Relaxed structures: Cmcm ZrSi2(010) on P43212 SiO2(101)

6 cells of ZrSi2(010) on 1 of SiO2(101), with [100] along [010]; the film is strained by +3.9% and +2.1% in the plane and −1.8% along its normal. The learned potential PET-MAD placed the film on the substrate, for up to three pairs of terminations. DFT then relaxed up to 6 Å on each side of the interface, with the rest of the substrate held and the rest of the film rigid, and the same atoms of each slab alone.

The interface (96 O, 96 Si and 24 Zr atoms), relaxed in r2SCAN+rVV10:
216
Lattice="7.5179 0 0 0 11.4189 0 0 0 50.4" pbc="T T F"
O 4.803 4.947 7.324
O 7.365 4.932 7.857
O 0.718 2.554 8.198
O 4.08 2.351 8.345
Si 3.977 3.881 8.282
O 2.491 4.572 8.317
Si 5.936 5.518 8.302
O 2.806 8.743 8.306
Si 1.002 4.132 8.62
O 6.125 7.071 8.609
O 6.759 0.431 8.82
Si 0.654 1.101 8.765
O 1.96 0.378 9.162
O 5.065 4.58 9.644
Si 2.395 8.376 9.76
O 6.465 9.445 9.786
O 0.909 7.635 9.945
Si 6.85 7.88 9.859
O 4.428 11.129 9.906
Si 6.003 10.952 10.007
O 0.718 4.331 10.165
Si 2.891 11.152 10.385
O 3.453 7.432 10.62
O 2.283 9.732 10.753
O 6.135 7.187 11.135
Si 4.95 4.213 11.332
O 6.557 0.234 11.366
O 2.697 0.737 11.622
O 3.927 3.03 11.681
Si 0.459 4.167 11.73
Si 4.599 7.084 11.671
O 6.407 3.813 11.859
O 4.383 5.519 12.06
O 1.307 2.899 12.221
Si 2.738 2.153 12.379
O 0.865 5.542 12.425
O 4.639 7.941 13.006
Si 6.617 11.34 12.968
O 0.436 10.481 13.219
O 5.306 10.478 13.33
O 0.942 7.956 13.596
Si 0.9 6.368 13.812
O 2.869 9.746 13.779
O 6.638 1.254 13.861
Si 4.401 9.269 13.879
O 2.817 1.837 13.955
Si 1.319 9.447 14.068
O 2.212 5.895 14.617
O 7.082 6.005 14.63
O 6.494 3.496 15.138
Si 6.876 1.942 15.294
O 4.649 5.352 15.283
O 4.783 8.908 15.398
Si 2.44 2.106 15.495
Si 6.199 5.026 15.541
O 1.024 9.643 15.639
Si 3.117 5.19 15.743
O 0.89 1.78 15.754
O 2.735 3.636 15.899
O 3.323 1.127 16.407
O 5.971 1.237 16.419
Si 5.078 9.104 16.969
O 6.575 5.295 17.082
Si 4.659 0.764 17.225
O 2.878 5.878 17.175
Si 0.642 9.282 17.157
O 6.628 8.805 17.258
O 4.701 10.595 17.44
O 1.547 8.072 17.707
O 4.195 8.07 17.817
O 0.88 10.61 18.03
Si 2.858 7.211 18.068
Si 6.617 4.87 18.627
O 4.639 1.471 18.665
O 0.436 4.011 18.878
O 5.306 4.009 18.988
O 0.942 1.486 19.255
O 2.869 3.277 19.438
Si 4.401 2.8 19.538
O 6.638 6.204 19.52
Si 0.9 11.318 19.47
O 2.817 6.786 19.613
Si 1.319 2.977 19.726
O 2.212 10.845 20.276
O 7.082 10.955 20.288
O 6.494 8.445 20.796
O 4.649 10.302 20.942
Si 6.876 6.892 20.952
O 4.783 2.438 21.056
Si 2.44 7.055 21.154
Si 6.199 9.976 21.2
O 1.024 3.174 21.297
O 0.89 6.729 21.412
Si 3.117 10.139 21.401
O 2.735 8.586 21.557
O 3.323 6.076 22.066
O 5.971 6.186 22.078
Si 5.078 2.635 22.628
O 6.575 10.245 22.74
Si 0.642 2.812 22.816
O 2.878 10.827 22.834
O 6.628 2.335 22.916
Si 4.659 5.713 22.883
O 4.701 4.125 23.099
O 1.547 1.603 23.365
O 4.195 1.601 23.476
Si 2.858 0.742 23.727
O 0.88 4.141 23.689
O 4.934 8.96 24.04
Si 6.422 9.604 24.2
O 4.567 6.371 24.35
O 0.101 8.504 24.303
Si 4.242 7.83 24.946
O 2.652 8.068 25.055
O 2.701 0.28 25.246
O 0.85 6.125 25.203
Si 0.892 4.514 25.27
Si 1.091 7.707 25.292
O 6.466 10.621 25.463
O 2.241 3.929 25.978
O 7.117 3.895 26.024
O 5.096 7.983 26.319
O 4.665 3.263 26.735
Si 2.408 0.218 26.818
O 0.678 8.201 26.785
O 6.502 1.446 26.864
Si 6.83 11.286 26.907
Si 6.237 3.034 27.091
Si 3.114 3.21 27.135
O 0.91 11.128 27.162
O 2.595 1.711 27.435
O 3.51 10.622 27.397
O 4 6.115 27.691
Si 4.944 7.409 27.801
O 1.32 5.897 27.895
Si 0.522 7.292 28.093
O 6.022 10.599 28.19
O 6.426 7.087 28.442
O 6.575 3.494 28.601
O 2.901 3.994 28.586
Si 2.759 5.684 28.715
O 4.256 8.546 28.743
Si 4.4 10.279 28.749
O 1.048 7.982 29.433
Zr 6.758 3.764 30.58
Zr 2.923 7.588 30.718
Zr 6.72 11.308 30.825
Zr 3 3.763 30.884
Zr 6.856 7.593 30.856
Zr 3.08 11.363 30.94
Si 1.099 1.838 31.291
Si 4.91 1.879 31.382
Si 4.912 5.708 31.359
Si 1.099 5.627 31.505
Si 4.927 9.425 31.51
Si 1.141 9.578 31.551
Si 1.125 3.729 32.949
Si 4.899 3.784 32.916
Si 1.101 0.029 33.017
Si 1.144 7.595 32.98
Si 4.895 7.562 33.001
Si 4.934 11.402 32.964
Zr 3.036 1.868 33.758
Zr 6.756 1.902 33.779
Zr 3.007 5.697 33.763
Zr 6.776 5.67 33.761
Zr 3.015 9.492 33.806
Zr 6.772 9.501 33.795
Si 1.136 1.882 35.887
Si 4.895 1.882 35.887
Si 3.012 3.788 35.876
Si 6.771 3.788 35.876
Si 1.136 5.688 35.887
Si 4.895 5.688 35.887
Si 3.012 7.595 35.876
Si 6.771 7.595 35.876
Si 1.136 9.495 35.887
Si 4.895 9.495 35.887
Si 3.012 11.401 35.876
Si 6.771 11.401 35.876
Zr 1.133 3.786 37.99
Zr 4.892 3.786 37.99
Zr 1.133 7.592 37.99
Zr 4.892 7.592 37.99
Zr 1.133 11.398 37.99
Zr 4.892 11.398 37.99
Si 3.014 1.882 38.758
Si 6.773 1.882 38.758
Si 3.014 5.689 38.758
Si 6.773 5.689 38.758
Si 3.014 9.495 38.758
Si 6.773 9.495 38.758
Si 3.012 3.783 40.291
Si 6.771 3.783 40.291
Si 3.012 7.59 40.291
Si 6.771 7.59 40.291
Si 3.012 11.396 40.291
Si 6.771 11.396 40.291
Zr 1.131 1.88 40.998
Zr 4.89 1.88 40.998
Zr 1.131 5.686 40.998
Zr 4.89 5.686 40.998
Zr 1.131 9.492 40.998
Zr 4.89 9.492 40.998
Si 3.007 1.873 43.136
Si 6.766 1.873 43.136
Si 1.136 3.79 43.128
Si 4.895 3.79 43.128
Si 3.007 5.68 43.136
Si 6.766 5.68 43.136
Si 1.136 7.597 43.128
Si 4.895 7.597 43.128
Si 3.007 9.486 43.136
Si 6.766 9.486 43.136
Si 1.136 11.403 43.128
Si 4.895 11.403 43.128

The strained slab of Cmcm ZrSi2(010) alone (48 Si and 24 Zr atoms), relaxed in r2SCAN+rVV10:
72
Lattice="7.5179 0 0 0 11.4189 0 0 0 25.6" pbc="T T F"
Zr 2.968 3.768 6.674
Zr 6.727 3.768 6.674
Zr 2.968 7.574 6.674
Zr 6.727 7.574 6.674
Zr 2.968 11.381 6.674
Zr 6.727 11.381 6.674
Si 1.089 1.865 6.996
Si 4.847 1.865 6.996
Si 1.089 5.671 6.996
Si 4.847 5.671 6.996
Si 1.089 9.478 6.996
Si 4.847 9.478 6.996
Si 1.089 3.767 8.691
Si 4.848 3.767 8.691
Si 1.089 7.573 8.691
Si 4.848 7.573 8.691
Si 1.089 11.38 8.691
Si 4.848 11.38 8.691
Zr 2.97 1.864 9.546
Zr 6.728 1.864 9.546
Zr 2.97 5.67 9.546
Zr 6.728 5.67 9.546
Zr 2.97 9.476 9.546
Zr 6.728 9.476 9.546
Si 1.092 1.862 11.643
Si 4.851 1.862 11.643
Si 2.968 3.768 11.632
Si 6.727 3.768 11.632
Si 1.092 5.668 11.643
Si 4.851 5.668 11.643
Si 2.968 7.575 11.632
Si 6.727 7.575 11.632
Si 1.092 9.475 11.643
Si 4.851 9.475 11.643
Si 2.968 11.381 11.632
Si 6.727 11.381 11.632
Zr 1.089 3.766 13.746
Zr 4.848 3.766 13.746
Zr 1.089 7.572 13.746
Zr 4.848 7.572 13.746
Zr 1.089 11.378 13.746
Zr 4.848 11.378 13.746
Si 2.97 1.862 14.515
Si 6.729 1.862 14.515
Si 2.97 5.669 14.515
Si 6.729 5.669 14.515
Si 2.97 9.475 14.515
Si 6.729 9.475 14.515
Si 2.968 3.763 16.048
Si 6.727 3.763 16.048
Si 2.968 7.57 16.048
Si 6.727 7.57 16.048
Si 2.968 11.376 16.048
Si 6.727 11.376 16.048
Zr 1.086 1.86 16.755
Zr 4.845 1.86 16.755
Zr 1.086 5.666 16.755
Zr 4.845 5.666 16.755
Zr 1.086 9.472 16.755
Zr 4.845 9.472 16.755
Si 2.963 1.853 18.892
Si 6.722 1.853 18.892
Si 1.092 3.77 18.884
Si 4.851 3.77 18.884
Si 2.963 5.66 18.892
Si 6.722 5.66 18.892
Si 1.092 7.577 18.884
Si 4.851 7.577 18.884
Si 2.963 9.466 18.892
Si 6.722 9.466 18.892
Si 1.092 11.383 18.884
Si 4.851 11.383 18.884

The interface (96 O, 96 Si and 24 Zr atoms), relaxed in r2SCAN+rVV10:
216
Lattice="7.5179 0 0 0 11.4189 0 0 0 50.4" pbc="T T F"
O 4.803 4.947 7.172
O 7.365 4.932 7.705
O 0.718 2.554 8.046
Si 3.977 3.881 8.13
O 4.08 2.351 8.194
O 2.491 4.572 8.165
Si 5.936 5.518 8.15
O 2.806 8.743 8.154
Si 1.002 4.132 8.468
O 6.125 7.071 8.457
Si 0.654 1.101 8.613
O 6.759 0.431 8.668
O 1.96 0.378 9.01
O 5.065 4.58 9.492
Si 2.395 8.376 9.608
O 6.465 9.445 9.634
Si 6.85 7.88 9.707
O 0.909 7.635 9.793
O 4.428 11.129 9.754
Si 6.003 10.952 9.855
O 0.718 4.331 10.013
Si 2.891 11.152 10.233
O 3.453 7.432 10.468
O 2.283 9.732 10.601
O 6.135 7.187 10.983
O 6.557 0.234 11.214
Si 4.95 4.213 11.18
O 2.697 0.737 11.47
O 3.927 3.03 11.529
Si 4.599 7.084 11.519
Si 0.459 4.167 11.578
O 6.407 3.813 11.707
O 4.383 5.519 11.908
O 1.307 2.899 12.069
Si 2.738 2.153 12.227
O 0.865 5.542 12.273
Si 6.617 11.34 12.816
O 4.639 7.941 12.854
O 0.436 10.481 13.067
O 5.306 10.478 13.178
O 0.942 7.956 13.444
O 2.869 9.746 13.627
O 6.638 1.254 13.709
Si 0.9 6.368 13.66
Si 4.401 9.269 13.727
O 2.817 1.837 13.803
Si 1.319 9.447 13.916
O 2.212 5.895 14.465
O 7.082 6.005 14.478
O 6.494 3.496 14.986
Si 6.876 1.942 15.142
O 4.649 5.352 15.131
O 4.783 8.908 15.246
Si 2.44 2.106 15.343
Si 6.199 5.026 15.39
O 1.024 9.643 15.487
O 0.89 1.78 15.602
Si 3.117 5.19 15.591
O 2.735 3.636 15.747
O 3.323 1.127 16.255
O 5.971 1.237 16.267
Si 5.078 9.104 16.817
O 6.575 5.295 16.93
O 2.878 5.878 17.023
Si 0.642 9.282 17.005
Si 4.659 0.764 17.073
O 6.628 8.805 17.106
O 4.701 10.595 17.289
O 1.547 8.072 17.555
O 4.195 8.07 17.666
Si 2.858 7.211 17.917
O 0.88 10.61 17.878
O 4.639 1.471 18.513
Si 6.617 4.87 18.475
O 0.436 4.011 18.726
O 5.306 4.009 18.837
O 0.942 1.486 19.103
O 2.869 3.277 19.286
Si 0.9 11.318 19.319
Si 4.401 2.8 19.386
O 6.638 6.204 19.368
O 2.817 6.786 19.461
Si 1.319 2.977 19.574
O 2.212 10.845 20.124
O 7.082 10.955 20.136
O 6.494 8.445 20.645
Si 6.876 6.892 20.801
O 4.649 10.302 20.79
O 4.783 2.438 20.905
Si 2.44 7.055 21.002
Si 6.199 9.976 21.048
O 1.024 3.174 21.145
Si 3.117 10.139 21.249
O 0.89 6.729 21.26
O 2.735 8.586 21.406
O 3.323 6.076 21.914
O 5.971 6.186 21.926
Si 5.078 2.635 22.476
O 6.575 10.245 22.589
Si 0.642 2.812 22.664
Si 4.659 5.713 22.732
O 2.878 10.827 22.682
O 6.628 2.335 22.764
O 4.701 4.125 22.947
O 1.547 1.603 23.214
O 4.195 1.601 23.324
O 0.88 4.141 23.537
Si 2.858 0.742 23.575
Si 6.748 9.707 24.099
O 4.694 6.501 24.157
O 0.299 8.489 24.198
O 5.32 9.102 24.584
O 2.835 8.279 24.702
Si 1.287 4.557 25.016
Si 4.366 7.858 24.98
O 7.277 10.985 24.953
O 2.938 0.323 25.134
O 2.756 3.865 25.106
O 1.296 6.159 25.063
Si 1.376 7.763 25.159
O 0.272 3.973 26.141
O 5.16 3.668 26.269
Si 7.323 0.116 26.48
Si 3.565 3.586 26.465
O 6.702 1.607 26.624
O 4.497 7.561 26.568
Si 2.817 0.596 26.719
O 1.114 8.165 26.7
Si 6.584 3.205 26.901
O 1.299 0.177 27.103
O 3.108 2.158 27.074
O 6.391 10.458 27.253
O 3.021 4.817 27.354
O 3.871 11.172 27.6
O 6.579 7.234 28.118
Si 5.014 7.597 28.084
Si 0.602 7.783 28.183
Si 5.214 10.633 28.365
O 6.592 3.578 28.474
O 1.437 6.452 28.747
Si 2.783 5.494 28.786
O 4.755 9.063 28.793
O 4.156 6.473 28.937
O 0.772 9.03 29.14
Si 6.432 3.836 30.137
Si 6.233 0.127 30.302
Si 2.647 3.881 30.463
Si 2.623 0.095 31.008
Zr 0.724 9.589 31.133
Zr 0.723 1.986 31.214
Si 6.409 7.622 31.238
Zr 4.506 2.011 31.273
Zr 0.793 5.746 31.282
Zr 4.529 5.746 31.274
Si 2.657 7.689 31.294
Zr 4.539 9.585 31.313
Si 0.752 0.095 33.348
Si 0.743 3.887 33.344
Si 4.52 0.077 33.372
Si 2.609 1.995 33.37
Si 6.383 2.016 33.35
Si 4.54 3.887 33.356
Si 2.642 5.753 33.396
Si 6.399 5.756 33.375
Si 0.75 7.713 33.413
Si 4.521 7.68 33.421
Si 2.622 9.646 33.391
Si 6.401 9.632 33.373
Zr 2.632 0.085 35.53
Zr 6.391 0.085 35.53
Zr 2.632 3.891 35.53
Zr 6.391 3.891 35.53
Zr 2.632 7.697 35.53
Zr 6.391 7.697 35.53
Si 0.753 1.988 36.299
Si 4.512 1.988 36.299
Si 0.753 5.794 36.299
Si 4.512 5.794 36.299
Si 0.753 9.6 36.299
Si 4.512 9.6 36.299
Si 0.755 0.085 37.812
Si 4.514 0.085 37.812
Si 0.755 3.891 37.812
Si 4.514 3.891 37.812
Si 0.755 7.698 37.812
Si 4.514 7.698 37.812
Zr 2.633 1.99 38.583
Zr 6.392 1.99 38.583
Zr 2.633 5.796 38.583
Zr 6.392 5.796 38.583
Zr 2.633 9.603 38.583
Zr 6.392 9.603 38.583
Si 2.632 0.087 40.716
Si 6.391 0.087 40.716
Si 0.757 1.991 40.733
Si 4.516 1.991 40.733
Si 2.632 3.893 40.716
Si 6.391 3.893 40.716
Si 0.757 5.797 40.733
Si 4.516 5.797 40.733
Si 2.632 7.7 40.716
Si 6.391 7.7 40.716
Si 0.757 9.604 40.733
Si 4.516 9.604 40.733
Zr 0.752 0.083 42.82
Zr 4.511 0.083 42.82
Zr 0.752 3.889 42.82
Zr 4.511 3.889 42.82
Zr 0.752 7.696 42.82
Zr 4.511 7.696 42.82
Si 2.632 1.985 43.259
Si 6.391 1.985 43.259
Si 2.632 5.791 43.259
Si 6.391 5.791 43.259
Si 2.632 9.597 43.259
Si 6.391 9.597 43.259

The strained slab of Cmcm ZrSi2(010) alone (48 Si and 24 Zr atoms), relaxed in r2SCAN+rVV10:
72
Lattice="7.5179 0 0 0 11.4189 0 0 0 25.6" pbc="T T F"
Si 2.64 0.086 6.626
Si 6.399 0.083 6.635
Si 2.64 3.889 6.597
Si 6.399 3.893 6.607
Si 2.641 7.694 6.605
Si 6.399 7.692 6.619
Zr 0.759 1.991 7.064
Zr 4.521 1.991 7.064
Zr 0.764 5.791 7.065
Zr 4.516 5.79 7.065
Zr 0.763 9.595 7.064
Zr 4.517 9.596 7.064
Si 0.76 0.083 9.166
Si 4.519 0.083 9.166
Si 2.64 1.985 9.171
Si 6.399 1.985 9.174
Si 0.76 3.89 9.168
Si 4.52 3.889 9.168
Si 2.64 5.793 9.175
Si 6.399 5.792 9.172
Si 0.76 7.694 9.168
Si 4.52 7.694 9.167
Si 2.64 9.599 9.173
Si 6.399 9.599 9.171
Zr 2.64 0.083 11.287
Zr 6.399 0.083 11.287
Zr 2.64 3.89 11.287
Zr 6.399 3.89 11.287
Zr 2.64 7.696 11.287
Zr 6.399 7.696 11.287
Si 0.761 1.986 12.055
Si 4.52 1.986 12.055
Si 0.761 5.793 12.055
Si 4.52 5.793 12.055
Si 0.761 9.599 12.055
Si 4.52 9.599 12.055
Si 0.763 0.084 13.568
Si 4.522 0.084 13.568
Si 0.763 3.89 13.568
Si 4.522 3.89 13.568
Si 0.763 7.696 13.568
Si 4.522 7.696 13.568
Zr 2.641 1.989 14.339
Zr 6.4 1.989 14.339
Zr 2.641 5.795 14.339
Zr 6.4 5.795 14.339
Zr 2.641 9.601 14.339
Zr 6.4 9.601 14.339
Si 2.64 0.085 16.472
Si 6.399 0.085 16.472
Si 0.765 1.99 16.489
Si 4.524 1.99 16.489
Si 2.64 3.892 16.472
Si 6.399 3.892 16.472
Si 0.765 5.796 16.489
Si 4.524 5.796 16.489
Si 2.64 7.698 16.472
Si 6.399 7.698 16.472
Si 0.765 9.602 16.489
Si 4.524 9.602 16.489
Zr 0.761 0.082 18.576
Zr 4.519 0.082 18.576
Zr 0.761 3.888 18.576
Zr 4.519 3.888 18.576
Zr 0.761 7.694 18.576
Zr 4.519 7.694 18.576
Si 2.64 1.983 19.015
Si 6.399 1.983 19.015
Si 2.64 5.79 19.015
Si 6.399 5.79 19.015
Si 2.64 9.596 19.015
Si 6.399 9.596 19.015

The interface (96 O, 96 Si and 24 Zr atoms), relaxed in r2SCAN+rVV10:
216
Lattice="7.5179 0 0 0 11.4189 0 0 0 50.4" pbc="T T F"
O 4.803 4.947 7.279
O 7.365 4.932 7.811
O 0.718 2.554 8.152
Si 3.977 3.881 8.236
O 4.08 2.351 8.3
O 2.491 4.572 8.271
Si 5.936 5.518 8.256
O 2.806 8.743 8.261
Si 1.002 4.132 8.575
O 6.125 7.071 8.563
Si 0.654 1.101 8.72
O 6.759 0.431 8.775
O 1.96 0.378 9.116
O 5.065 4.58 9.598
Si 2.395 8.376 9.714
O 6.465 9.445 9.74
Si 6.85 7.88 9.814
O 0.909 7.635 9.9
O 4.428 11.129 9.861
Si 6.003 10.952 9.961
O 0.718 4.331 10.119
Si 2.891 11.152 10.339
O 3.453 7.432 10.574
O 2.283 9.732 10.707
O 6.135 7.187 11.089
O 6.557 0.234 11.32
Si 4.95 4.213 11.286
O 2.697 0.737 11.576
O 3.927 3.03 11.635
Si 4.599 7.084 11.625
Si 0.459 4.167 11.684
O 6.407 3.813 11.813
O 4.383 5.519 12.014
O 1.307 2.899 12.175
Si 2.738 2.153 12.333
O 0.865 5.542 12.379
Si 6.617 11.34 12.922
O 4.639 7.941 12.961
O 0.436 10.481 13.173
O 5.306 10.478 13.284
O 0.942 7.956 13.55
O 2.869 9.746 13.733
O 6.638 1.254 13.816
Si 0.9 6.368 13.766
Si 4.401 9.269 13.833
O 2.817 1.837 13.909
Si 1.319 9.447 14.022
O 2.212 5.895 14.572
O 7.082 6.005 14.584
O 6.494 3.496 15.092
Si 6.876 1.942 15.248
O 4.649 5.352 15.237
Si 2.44 2.106 15.449
O 4.783 8.908 15.352
Si 6.199 5.026 15.496
O 1.024 9.643 15.593
O 0.89 1.78 15.708
Si 3.117 5.19 15.697
O 2.735 3.636 15.853
O 3.323 1.127 16.361
O 5.971 1.237 16.374
Si 5.078 9.104 16.923
O 6.575 5.295 17.036
O 2.878 5.878 17.13
Si 0.642 9.282 17.112
Si 4.659 0.764 17.179
O 6.628 8.805 17.212
O 4.701 10.595 17.395
O 1.547 8.072 17.661
O 4.195 8.07 17.772
Si 2.858 7.211 18.023
O 0.88 10.61 17.984
O 4.639 1.471 18.619
Si 6.617 4.87 18.581
O 0.436 4.011 18.832
O 5.306 4.009 18.943
O 0.942 1.486 19.209
O 2.869 3.277 19.392
Si 0.9 11.318 19.425
Si 4.401 2.8 19.492
O 6.638 6.204 19.474
O 2.817 6.786 19.568
Si 1.319 2.977 19.681
O 2.212 10.845 20.23
O 7.082 10.955 20.243
O 6.494 8.445 20.751
Si 6.876 6.892 20.907
O 4.649 10.302 20.896
O 4.783 2.438 21.011
Si 2.44 7.055 21.108
Si 6.199 9.976 21.154
O 1.024 3.174 21.252
O 0.89 6.729 21.366
Si 3.117 10.139 21.356
O 2.735 8.586 21.512
O 3.323 6.076 22.02
O 5.971 6.186 22.032
Si 5.078 2.635 22.582
O 6.575 10.245 22.695
Si 0.642 2.812 22.77
Si 4.659 5.713 22.838
O 2.878 10.827 22.788
O 6.628 2.335 22.87
O 4.701 4.125 23.053
O 1.547 1.603 23.32
O 4.195 1.601 23.43
O 0.88 4.141 23.643
Si 2.858 0.742 23.681
O 0.753 8.994 24.244
Si 6.84 9.756 24.21
O 4.639 6.358 24.293
O 5.663 8.753 24.677
O 1.222 6.498 24.881
Si 1.086 4.898 25.051
O 2.789 0.303 25.217
Si 4.628 7.656 25.218
O 3.146 8.292 25.228
O 6.834 11 25.226
Si 1.552 8.035 25.269
O 2.443 4.317 25.691
O 4.915 3.489 26.002
O 7.324 4.63 26.005
O 7.056 2.028 26.055
Si 7.08 0.485 26.537
Si 6.424 3.418 26.574
Si 3.464 3.6 26.692
O 5.082 7.08 26.672
Si 2.538 0.6 26.78
O 1.038 8.458 26.757
O 2.89 2.149 27.112
O 1.02 0.232 27.174
O 3.45 11.008 27.615
O 5.979 0.231 27.693
O 3.685 4.505 28.016
O 2.003 6.42 28.025
Si 5.527 7.649 28.106
O 5.192 9.201 28.105
O 6.417 3.487 28.182
Si 1.091 7.755 28.212
Si 4.824 10.761 28.428
O 7.058 7.306 28.503
Si 3.141 5.703 28.931
O 4.504 6.825 29.192
O 1.83 8.595 29.367
Si 6.396 3.157 29.78
Si 4.181 11.145 30.679
Si 2.733 1.728 30.797
Si 2.227 9.453 30.763
Si 6.303 1.18 30.962
Si 0.876 3.346 30.975
Si 6.265 9.225 31.031
Si 0.456 10.956 30.974
Si 4.414 3.444 31.078
Si 2.653 5.132 31.074
Si 4.584 7.185 31.082
Si 6.935 6.959 31.554
Zr 4.309 9.161 32.958
Zr 0.685 1.509 33.098
Zr 4.447 1.479 33.101
Zr 0.763 5.264 33.14
Zr 4.424 5.365 33.127
Zr 0.621 9.12 33.143
Si 6.312 3.423 33.805
Si 2.532 11.04 33.83
Si 6.281 11.001 33.827
Si 2.603 3.395 33.868
Si 2.526 7.224 33.853
Si 6.297 7.222 33.933
Si 2.553 1.51 35.365
Si 6.312 1.51 35.365
Si 2.553 5.317 35.365
Si 6.312 5.317 35.365
Si 2.553 9.123 35.365
Si 6.312 9.123 35.365
Zr 0.672 3.415 36.136
Zr 4.431 3.415 36.136
Zr 0.672 7.222 36.136
Zr 4.431 7.222 36.136
Zr 0.672 11.028 36.136
Zr 4.431 11.028 36.136
Si 0.67 1.513 38.238
Si 4.429 1.513 38.238
Si 2.553 3.413 38.249
Si 6.312 3.413 38.249
Si 0.67 5.319 38.238
Si 4.429 5.319 38.238
Si 2.553 7.219 38.249
Si 6.312 7.219 38.249
Si 0.67 9.125 38.238
Si 4.429 9.125 38.238
Si 2.553 11.025 38.249
Si 6.312 11.025 38.249
Zr 2.55 1.51 40.329
Zr 6.309 1.51 40.329
Zr 2.55 5.317 40.329
Zr 6.309 5.317 40.329
Zr 2.55 9.123 40.329
Zr 6.309 9.123 40.329
Si 0.67 3.413 41.187
Si 4.429 3.413 41.187
Si 0.67 7.219 41.187
Si 4.429 7.219 41.187
Si 0.67 11.025 41.187
Si 4.429 11.025 41.187
Si 0.668 1.513 42.874
Si 4.427 1.513 42.874
Si 0.668 5.319 42.874
Si 4.427 5.319 42.874
Si 0.668 9.125 42.874
Si 4.427 9.125 42.874
Zr 2.545 3.416 43.174
Zr 6.304 3.416 43.174
Zr 2.545 7.222 43.174
Zr 6.304 7.222 43.174
Zr 2.545 11.029 43.174
Zr 6.304 11.029 43.174

The strained slab of Cmcm ZrSi2(010) alone (48 Si and 24 Zr atoms), relaxed in r2SCAN+rVV10:
72
Lattice="7.5179 0 0 0 11.4189 0 0 0 25.92" pbc="T T F"
Si 6.228 2.957 5.777
Si 6.479 9.456 6.961
Si 2.344 1.603 7.153
Si 4.327 3.337 7.201
Si 2.751 5.105 7.168
Si 2.803 9.2 7.194
Si 0.81 11.036 7.203
Si 6.417 1.166 7.279
Si 0.548 3.254 7.273
Si 3.963 7.14 7.293
Si 4.545 10.747 7.285
Si 6.394 7.154 7.672
Zr 4.424 1.377 9.302
Zr 0.734 5.205 9.262
Zr 0.715 9.086 9.299
Zr 0.693 1.382 9.448
Zr 4.444 5.241 9.407
Zr 4.502 9.008 9.446
Si 6.33 3.323 9.971
Si 2.553 7.13 10.027
Si 2.58 3.319 10.068
Si 2.596 10.927 10.085
Si 6.34 10.928 10.069
Si 6.392 7.118 10.156
Si 2.579 1.421 11.602
Si 6.338 1.421 11.602
Si 2.579 5.227 11.602
Si 6.338 5.227 11.602
Si 2.579 9.034 11.602
Si 6.338 9.034 11.602
Zr 0.698 3.326 12.374
Zr 4.457 3.326 12.374
Zr 0.698 7.132 12.374
Zr 4.457 7.132 12.374
Zr 0.698 10.938 12.374
Zr 4.457 10.938 12.374
Si 0.696 1.423 14.475
Si 4.455 1.423 14.475
Si 2.579 3.323 14.486
Si 6.338 3.323 14.486
Si 0.696 5.229 14.475
Si 4.455 5.229 14.475
Si 2.579 7.129 14.486
Si 6.338 7.129 14.486
Si 0.696 9.036 14.475
Si 4.455 9.036 14.475
Si 2.579 10.936 14.486
Si 6.338 10.936 14.486
Zr 2.576 1.421 16.567
Zr 6.335 1.421 16.567
Zr 2.576 5.227 16.567
Zr 6.335 5.227 16.567
Zr 2.576 9.034 16.567
Zr 6.335 9.034 16.567
Si 0.696 3.323 17.425
Si 4.455 3.323 17.425
Si 0.696 7.13 17.425
Si 4.455 7.13 17.425
Si 0.696 10.936 17.425
Si 4.455 10.936 17.425
Si 0.694 1.423 19.112
Si 4.452 1.423 19.112
Si 0.694 5.229 19.112
Si 4.452 5.229 19.112
Si 0.694 9.036 19.112
Si 4.452 9.036 19.112
Zr 2.571 3.326 19.411
Zr 6.33 3.326 19.411
Zr 2.571 7.133 19.411
Zr 6.33 7.133 19.411
Zr 2.571 10.939 19.411
Zr 6.33 10.939 19.411
